Relaxed structures: WSSe on antimonene

In the stack, the two sheets are strained by up to about 3% to share a cell.

The stack (S19Sb24Se19W19), relaxed in r2SCAN+rVV10:
81
Lattice="14.1084 0 0 -7.0542 12.2182 0 0 0 22.5922" pbc="T T F"
Sb 0.002 0 6.999
Sb 3.522 2.037 6.999
Sb 10.584 2.027 6.999
Sb -0.001 4.071 6.999
Sb 7.05 4.071 7
Sb -3.521 6.11 7
Sb 3.519 6.113 6.999
Sb 0.002 8.148 6.998
Sb 7.055 8.152 6.999
Sb -3.521 10.187 6.999
Sb 3.526 10.18 6.999
Sb 0 12.214 6.999
Sb 2.352 0.001 8.636
Sb -1.174 2.033 8.634
Sb 5.872 2.031 8.629
Sb 2.347 4.074 8.634
Sb 9.408 4.067 8.622
Sb -1.167 6.11 8.633
Sb 5.873 6.114 8.623
Sb -4.696 8.151 8.626
Sb 2.348 8.15 8.638
Sb -1.173 10.18 8.638
Sb 5.876 10.187 8.633
Sb 2.349 12.212 8.635
Se 0.308 8.315 12.348
Se 2.911 10.243 12.35
Se 4.025 0.601 12.356
Se 9.594 1.25 12.36
Se 1.053 1.886 12.355
Se 6.629 2.534 12.37
Se 12.186 3.177 12.361
Se 3.659 3.812 12.363
Se 9.219 4.461 12.379
Se 0.679 5.1 12.353
Se 6.256 5.738 12.376
Se -2.298 6.388 12.364
Se 3.283 7.024 12.356
Se 8.843 7.666 12.374
Se 5.879 8.95 12.362
Se -2.665 9.6 12.355
Se -5.633 10.883 12.357
Se -0.059 11.536 12.35
Se 5.508 12.173 12.355
W 0.31 0.17 14.058
W 5.881 0.814 14.061
W 11.449 1.457 14.061
W 2.909 2.098 14.061
W 8.481 2.743 14.074
W -0.061 3.386 14.059
W 5.509 4.027 14.073
W 11.078 4.674 14.072
W 2.537 5.312 14.06
W 8.106 5.956 14.081
W -0.434 6.602 14.058
W 5.136 7.241 14.067
W -3.406 7.888 14.068
W 2.167 8.529 14.054
W 7.733 9.173 14.067
W -0.803 9.818 14.054
W 4.765 10.458 14.058
W -3.774 11.103 14.058
W 1.797 11.746 14.057
S 4.023 0.598 15.591
S 9.596 1.238 15.594
S 1.052 1.882 15.589
S 6.622 2.525 15.599
S 12.194 3.17 15.593
S 3.647 3.813 15.596
S 9.225 4.455 15.606
S 0.68 5.101 15.588
S 6.246 5.743 15.603
S -2.286 6.391 15.598
S 3.276 7.029 15.59
S 8.847 7.675 15.602
S 0.31 8.318 15.585
S 5.876 8.961 15.594
S -2.658 9.605 15.589
S 2.908 10.244 15.589
S -5.63 10.89 15.59
S -0.059 11.53 15.587
S 5.508 12.173 15.589
